Relaxed structures: Ta4Zr

In Ta4Zr, every Ta atom was replaced by V or Mo. Each began in the structure of Ta4Zr, and the atoms and the lattice relaxed within its symmetry.

Ta4Zr (I4/m), relaxed in PBEsol (VASP):
{"group": "I4/m", "cell": {"a": 7.477, "c": 3.309}, "sites": [["Ta", "8h", 0.1066, 0.6883, 0.5], ["Zr", "2a", 0, 0, 0]]}

Ta4Zr (I4/m), relaxed in SG4 (VASP):
{"group": "I4/m", "cell": {"a": 7.491, "c": 3.313}, "sites": [["Ta", "8h", 0.1066, 0.6882, 0.5], ["Zr", "2a", 0, 0, 0]]}

V4Zr (I4/m), relaxed in PBEsol (VASP):
{"group": "I4/m", "cell": {"a": 6.979, "c": 3.034}, "sites": [["V", "8h", 0.1072, 0.6762, 0.5], ["Zr", "2a", 0, 0, 0]]}

V4Zr (I4/m), relaxed in SG4 (VASP):
{"group": "I4/m", "cell": {"a": 6.992, "c": 3.042}, "sites": [["V", "8h", 0.1077, 0.6762, 0.5], ["Zr", "2a", 0, 0, 0]]}

Mo4Zr (I4/m), relaxed in r2SCAN (VASP):
{"group": "I4/m", "cell": {"a": 7.229, "c": 3.199}, "sites": [["Mo", "8h", 0.1024, 0.6907, 0.5], ["Zr", "2a", 0, 0, 0]]}

Mo4Zr (I4/m), relaxed in PBEsol (VASP):
{"group": "I4/m", "cell": {"a": 7.168, "c": 3.172}, "sites": [["Mo", "8h", 0.102, 0.6915, 0.5], ["Zr", "2a", 0, 0, 0]]}

Mo4Zr (I4/m), relaxed in SG4 (VASP):
{"group": "I4/m", "cell": {"a": 7.171, "c": 3.173}, "sites": [["Mo", "8h", 0.1021, 0.6914, 0.5], ["Zr", "2a", 0, 0, 0]]}

Mo4Zr (I4/m), held on the lattice of Ta4Zr, relaxed in r2SCAN (VASP):
{"group": "I4/m", "cell": {"a": 7.554, "c": 3.336}, "sites": [["Mo", "8h", 0.1022, 0.6866, 0.5], ["Zr", "2a", 0, 0, 0]]}

Mo4Zr (I4/m), held on the lattice of Ta4Zr, relaxed in PBEsol (VASP):
{"group": "I4/m", "cell": {"a": 7.477, "c": 3.309}, "sites": [["Mo", "8h", 0.1019, 0.6878, 0.5], ["Zr", "2a", 0, 0, 0]]}

Mo4Zr (I4/m), held on the lattice of Ta4Zr, relaxed in SG4 (VASP):
{"group": "I4/m", "cell": {"a": 7.492, "c": 3.312}, "sites": [["Mo", "8h", 0.1021, 0.6876, 0.5], ["Zr", "2a", 0, 0, 0]]}
